Relaxed surfaces of Hf2BBe (Amm2)

Miller indices refer to the conventional cell with roughly a = 3.4 Å, b = 3.5 Å, c = 9.4 Å. A slab's termination, or an adsorbate's site, needn't be the most stable one. Unless it was free, the lattice is the bulk crystal's, which may come from another functional.

A (001) slab (3 B, 3 Be and 6 Hf atoms), relaxed in PBEsol with the first 4 atoms held:
12
Lattice="3.3568 0 0 0 3.5204 0 0 0 27.0057" pbc="T T F"
Hf 1.678 1.76 12.172
B 0 0 12.907
Be 1.678 0 14.003
Hf 0 1.76 14.834
Hf 1.678 0 7.578
B 0 1.76 8.267
Be 1.678 1.76 9.358
Hf 0 0 10.174
Hf 1.678 0 16.83
B 0 1.76 17.613
Be 1.678 1.76 18.663
Hf 0 0 19.425
